Relaxed crystal structures

SrCu2O3 (Cmmm), relaxed in HSE06:
{"group": "Cmmm", "cell": {"a": 3.922, "b": 11.58, "c": 3.517}, "sites": [["Sr", "2c", 0.5, 0, 0.5], ["Cu", "4i", 0, 0.1656, 0], ["O", "2a", 0, 0, 0], ["O", "4i", 0, 0.3298, 0]]}

CuNi2O3 (I4/mmm), relaxed in r2SCAN:
{"group": "I4/mmm", "cell": {"a": 2.948, "c": 12.542}, "sites": [["Cu", "2a", 0, 0, 0], ["Ni", "4e", 0, 0, 0.3337], ["O", "2b", 0, 0, 0.5], ["O", "4e", 0, 0, 0.1692]]}

ZnMn2O3 (I-4m2), relaxed in r2SCAN:
{"group": "I-4m2", "cell": {"a": 3.235, "c": 14.291}, "sites": [["Zn", "2a", 0, 0, 0], ["Mn", "4e", 0, 0, 0.3348], ["O", "4f", 0, 0.5, 0.0793], ["O", "2d", 0, 0.5, 0.75]]}

ZnMn2O3 (P-4m2), relaxed in r2SCAN:
{"group": "P-4m2", "cell": {"a": 3.24, "c": 14.233}, "sites": [["Zn", "2g", 0, 0.5, 0.0792], ["Mn", "2g", 0, 0.5, 0.7553], ["Mn", "2g", 0, 0.5, 0.4148], ["O", "1a", 0, 0, 0], ["O", "2f", 0.5, 0.5, 0.1586], ["O", "2e", 0, 0, 0.3296], ["O", "1c", 0.5, 0.5, 0.5]]}

ZnMn2O3 (P-4m2), relaxed in HSE06:
{"group": "P-4m2", "cell": {"a": 3.269, "c": 14.272}, "sites": [["Zn", "2g", 0, 0.5, 0.0787], ["Mn", "2g", 0, 0.5, 0.7565], ["Mn", "2g", 0, 0.5, 0.4144], ["O", "1a", 0, 0, 0], ["O", "2f", 0.5, 0.5, 0.1576], ["O", "2e", 0, 0, 0.3289], ["O", "1c", 0.5, 0.5, 0.5]]}

ZnMn2O3 (P3m1), relaxed in r2SCAN:
{"group": "P3m1", "cell": {"a": 3.274, "c": 16.172}, "sites": [["Zn", "1b", "1/3", "2/3", 0], ["Zn", "1c", "2/3", "1/3", 0.1597], ["Mn", "1b", "1/3", "2/3", 0.3266], ["Mn", "1c", "2/3", "1/3", 0.4961], ["Mn", "1b", "1/3", "2/3", 0.6658], ["Mn", "1c", "2/3", "1/3", 0.8348], ["O", "1b", "1/3", "2/3", 0.1218], ["O", "1c", "2/3", "1/3", 0.2813], ["O", "1b", "1/3", "2/3", 0.452], ["O", "1c", "2/3", "1/3", 0.6215], ["O", "1b", "1/3", "2/3", 0.7912], ["O", "1c", "2/3", "1/3", 0.9616]]}

ZnMn2O3 (I-4m2), relaxed in r2SCAN:
{"group": "I-4m2", "cell": {"a": 3.242, "c": 42.636}, "sites": [["Zn", "2a", 0, 0, 0], ["Zn", "4e", 0, 0, 0.4472], ["Mn", "4e", 0, 0, 0.108], ["Mn", "4e", 0, 0, 0.3352], ["Mn", "4e", 0, 0, 0.2216], ["O", "4f", 0, 0.5, 0.0264], ["O", "4f", 0, 0.5, 0.9207], ["O", "4f", 0, 0.5, 0.1364], ["O", "4f", 0, 0.5, 0.8068], ["O", "2c", 0, 0.5, 0.25]]}

ZnMn2O3 (Cmc21), relaxed in r2SCAN:
{"group": "Cmc2_1", "cell": {"a": 9.883, "b": 5.716, "c": 5.347}, "sites": [["Zn", "4a", 0, 0.3376, 0], ["Mn", "8b", 0.1658, 0.8341, -0.0025], ["O", "4a", 0, 0.3404, 0.3696], ["O", "8b", 0.1625, 0.828, 0.3812]]}

ZnMn2O3 (P-3m1), relaxed in r2SCAN:
{"group": "P-3m1", "cell": {"a": 3.083, "c": 7.599}, "sites": [["Zn", "1a", 0, 0, 0], ["Mn", "2d", "1/3", "2/3", 0.3298], ["O", "2d", "1/3", "2/3", 0.8404], ["O", "1b", 0, 0, 0.5]]}

ZnMn2O3 (P-3m1), relaxed in HSE06:
{"group": "P-3m1", "cell": {"a": 3.092, "c": 7.607}, "sites": [["Zn", "1a", 0, 0, 0], ["Mn", "2d", "1/3", "2/3", 0.3297], ["O", "2d", "1/3", "2/3", 0.8406], ["O", "1b", 0, 0, 0.5]]}
